Relaxed structures from a DFT study of NiCp2 adsorbed on bare Ge(100), with buckled dimers (p(2×2))

They can include metastable forms and reference structures, such as a clean host or a free molecule. Learned potentials proposed many of the starting structures, and made any amorphous part.

A slab (C10Ge56H26Ni), relaxed in r2SCAN+rVV10 with the first 32 atoms held:
93
Lattice="11.3135 0 0 0 11.3135 0 0 0 31" pbc="T T F"
H 3.683 0.842 5.007
H 9.322 0.855 5
H 4.815 1.974 5.007
H 10.459 1.992 5
H 0.855 3.665 5
H 6.498 3.683 5.007
H 1.992 4.802 5
H 7.63 4.815 5.007
H 3.665 6.511 5
H 9.34 6.498 5.007
H 4.802 7.649 5
H 10.472 7.63 5.007
H 0.842 9.34 5.007
H 6.511 9.322 5
H 1.974 10.472 5.007
H 7.649 10.459 5
Ge 2.828 0 5.938
Ge 8.485 0 5.938
Ge 0 2.828 5.938
Ge 5.657 2.828 5.938
Ge 2.828 5.657 5.938
Ge 8.485 5.657 5.938
Ge 0 8.485 5.938
Ge 5.657 8.485 5.938
Ge 1.414 1.414 7.353
Ge 7.071 1.414 7.353
Ge 4.243 4.243 7.353
Ge 9.899 4.243 7.353
Ge 1.414 7.071 7.353
Ge 7.071 7.071 7.353
Ge 4.243 9.899 7.353
Ge 9.899 9.899 7.353
Ge 11.308 0.01 8.763
Ge 8.524 2.786 8.761
Ge 2.781 2.879 8.755
Ge 0.001 5.654 8.766
Ge 5.638 5.664 8.762
Ge 2.869 8.451 8.762
Ge 8.446 8.527 8.76
Ge 5.678 11.29 8.752
Ge 4.222 1.418 10.044
Ge 7.088 4.226 10.085
Ge 9.869 7.099 10.098
Ge 1.417 9.865 10.096
Ge 9.918 1.391 10.258
Ge 1.396 4.271 10.262
Ge 4.265 7.064 10.26
Ge 7.061 9.916 10.266
Ge 2.84 0.007 11.441
Ge 5.65 2.784 11.436
Ge 8.483 5.639 11.474
Ge 0.023 8.456 11.495
Ge 11.282 2.856 11.706
Ge 2.803 5.706 11.712
Ge 5.687 8.468 11.729
Ge 8.519 11.284 11.73
Ge 1.509 1.411 12.997
Ge 7.148 1.57 13.045
Ge 4.293 4.176 12.954
Ge 9.779 4.305 13.031
Ge 4.095 9.856 13.036
Ge 7.287 7.137 13.099
Ge 1.372 7.191 13.09
Ge 9.877 9.704 13.094
Ge 6.437 4.983 13.815
Ge 0.707 10.576 13.829
Ge 5.08 0.602 13.875
H 1.377 4.156 14.284
Ge 10.76 6.199 14.276
Ge 3.343 2.375 14.359
Ge 8.098 3.284 14.616
Ge 2.4 8.904 14.638
Ge 8.97 8.025 14.768
C 1.415 4.502 15.312
H 3.531 5.226 15.424
C 2.566 5.104 15.904
C 0.206 5.162 15.902
H 10.674 4.529 16.18
Ni 2.438 3.118 16.35
H 2.628 0.295 16.515
C 0.747 6.046 16.949
C 2.1 6.024 16.933
C 2.464 1.191 17.097
H 0.242 1.411 17.066
C 1.204 1.76 17.409
H 0.127 6.622 17.623
H 2.754 6.613 17.562
H 4.552 1.764 17.721
C 3.492 1.964 17.758
C 1.451 2.918 18.191
C 2.859 3.017 18.436
H 0.706 3.612 18.548
H 3.345 3.801 18.996

A slab (C10Ge56H26Ni), relaxed in r2SCAN+rVV10 with the first 32 atoms held:
93
Lattice="11.3135 0 0 0 11.3135 0 0 0 31" pbc="T T F"
H 3.683 0.842 5.007
H 9.322 0.855 5
H 4.815 1.974 5.007
H 10.459 1.992 5
H 0.855 3.665 5
H 6.498 3.683 5.007
H 1.992 4.802 5
H 7.63 4.815 5.007
H 3.665 6.511 5
H 9.34 6.498 5.007
H 4.802 7.649 5
H 10.472 7.63 5.007
H 0.842 9.34 5.007
H 6.511 9.322 5
H 1.974 10.472 5.007
H 7.649 10.459 5
Ge 2.828 0 5.938
Ge 8.485 0 5.938
Ge 0 2.828 5.938
Ge 5.657 2.828 5.938
Ge 2.828 5.657 5.938
Ge 8.485 5.657 5.938
Ge 0 8.485 5.938
Ge 5.657 8.485 5.938
Ge 1.414 1.414 7.353
Ge 7.071 1.414 7.353
Ge 4.243 4.243 7.353
Ge 9.899 4.243 7.353
Ge 1.414 7.071 7.353
Ge 7.071 7.071 7.353
Ge 4.243 9.899 7.353
Ge 9.899 9.899 7.353
Ge 11.296 0.015 8.763
Ge 8.532 2.782 8.764
Ge 2.788 2.866 8.757
Ge 0.007 5.645 8.758
Ge 5.651 5.661 8.764
Ge 2.864 8.452 8.757
Ge 8.449 8.524 8.757
Ge 5.67 11.306 8.758
Ge 4.218 1.425 10.08
Ge 7.095 4.213 10.093
Ge 9.885 7.091 10.084
Ge 1.427 9.884 10.081
Ge 4.256 7.057 10.248
Ge 9.916 1.398 10.281
Ge 1.381 4.248 10.253
Ge 7.075 9.934 10.252
Ge 2.787 0.036 11.457
Ge 5.64 2.824 11.473
Ge 8.48 5.667 11.477
Ge 11.286 8.514 11.457
Ge 0.012 2.821 11.746
Ge 2.83 5.639 11.687
Ge 5.677 8.489 11.676
Ge 8.501 11.3 11.752
Ge 1.35 7.122 12.997
Ge 4.157 9.934 12.971
Ge 1.545 1.398 13.079
Ge 7.087 1.563 13.071
Ge 4.193 4.096 13.057
Ge 9.724 4.194 13.074
Ge 7.221 7.135 13.061
Ge 9.971 9.792 13.073
Ge 6.324 5 13.811
Ge 4.93 0.752 13.874
Ge 10.524 6.351 13.869
Ge 2.222 9.07 14.209
Ge 0.521 10.847 14.331
Ge 8.918 8.115 14.649
Ge 3.214 2.419 14.675
Ge 7.978 3.308 14.66
H 9.11 0.237 15.263
H 10.779 2.289 15.834
H 4.647 9.718 16.05
C 9.638 0.377 16.194
C 2.553 8.862 16.201
H 2.769 7.803 16.361
C 10.511 1.488 16.506
C 3.664 9.8 16.496
Ni 0.249 11.014 16.624
C 1.409 9.366 17.051
C 3.244 10.787 17.315
H 8.912 9.986 17.43
C 9.497 10.888 17.353
H 0.688 8.663 17.45
H 3.83 0.32 17.646
C 1.879 10.515 17.739
C 10.931 1.33 17.835
C 10.327 0.133 18.347
H 0.302 1.973 18.366
H 1.531 10.839 18.71
H 10.481 11.042 19.337

A slab (C10Ge56H26Ni), relaxed in r2SCAN+rVV10 with the first 32 atoms held:
93
Lattice="11.3135 0 0 0 11.3135 0 0 0 31" pbc="T T F"
H 3.683 0.842 5.007
H 9.322 0.855 5
H 4.815 1.974 5.007
H 10.459 1.992 5
H 0.855 3.665 5
H 6.498 3.683 5.007
H 1.992 4.802 5
H 7.63 4.815 5.007
H 3.665 6.511 5
H 9.34 6.498 5.007
H 4.802 7.649 5
H 10.472 7.63 5.007
H 0.842 9.34 5.007
H 6.511 9.322 5
H 1.974 10.472 5.007
H 7.649 10.459 5
Ge 2.828 0 5.938
Ge 8.485 0 5.938
Ge 0 2.828 5.938
Ge 5.657 2.828 5.938
Ge 2.828 5.657 5.938
Ge 8.485 5.657 5.938
Ge 0 8.485 5.938
Ge 5.657 8.485 5.938
Ge 1.414 1.414 7.353
Ge 7.071 1.414 7.353
Ge 4.243 4.243 7.353
Ge 9.899 4.243 7.353
Ge 1.414 7.071 7.353
Ge 7.071 7.071 7.353
Ge 4.243 9.899 7.353
Ge 9.899 9.899 7.353
Ge 11.302 0.006 8.753
Ge 8.518 2.791 8.756
Ge 2.803 2.858 8.763
Ge 0.01 5.649 8.762
Ge 5.65 5.664 8.756
Ge 2.869 8.444 8.754
Ge 8.438 8.534 8.763
Ge 5.667 11.305 8.771
Ge 4.23 1.431 10.114
Ge 7.078 4.217 10.089
Ge 9.875 7.096 10.082
Ge 1.433 9.88 10.073
Ge 9.904 1.385 10.241
Ge 1.41 4.258 10.248
Ge 4.274 7.06 10.244
Ge 7.052 9.919 10.279
Ge 5.697 2.803 11.5
Ge 8.483 5.653 11.458
Ge 0.008 8.482 11.465
Ge 2.851 11.262 11.465
Ge 8.49 0.012 11.735
Ge 11.296 2.833 11.67
Ge 2.832 5.677 11.695
Ge 5.649 8.476 11.73
Ge 1.46 1.359 12.986
Ge 4.29 4.195 13.039
Ge 9.766 4.217 13.031
Ge 7.101 1.551 13.091
Ge 7.235 7.102 13.06
Ge 1.46 7.225 13.06
Ge 9.862 9.732 13.058
Ge 4.113 9.885 13.059
Ge 10.634 6.35 13.829
Ge 6.441 4.954 13.887
Ge 0.696 10.541 13.864
Ge 5.178 0.476 14.172
Ge 3.425 2.203 14.164
Ge 8.125 3.239 14.666
Ge 8.936 8.032 14.668
Ge 2.434 8.903 14.666
C 4.731 0.753 16.189
C 3.606 1.823 16.184
H 2.633 1.462 16.52
H 4.414 11.09 16.559
C 5.821 1.401 16.975
C 4.175 2.948 16.976
H 6.801 0.948 17.074
C 5.595 2.809 17.08
H 3.658 3.896 17.075
H 6.33 3.584 17.247
Ni 4.816 1.976 18.597
H 2.435 0.85 19.641
H 4.706 10.717 19.738
C 3.412 1.21 19.923
C 4.604 0.452 19.976
C 3.745 2.556 20.29
H 3.053 3.384 20.329
C 5.666 1.322 20.404
H 6.698 1.033 20.536
C 5.123 2.605 20.635
H 5.665 3.481 20.955
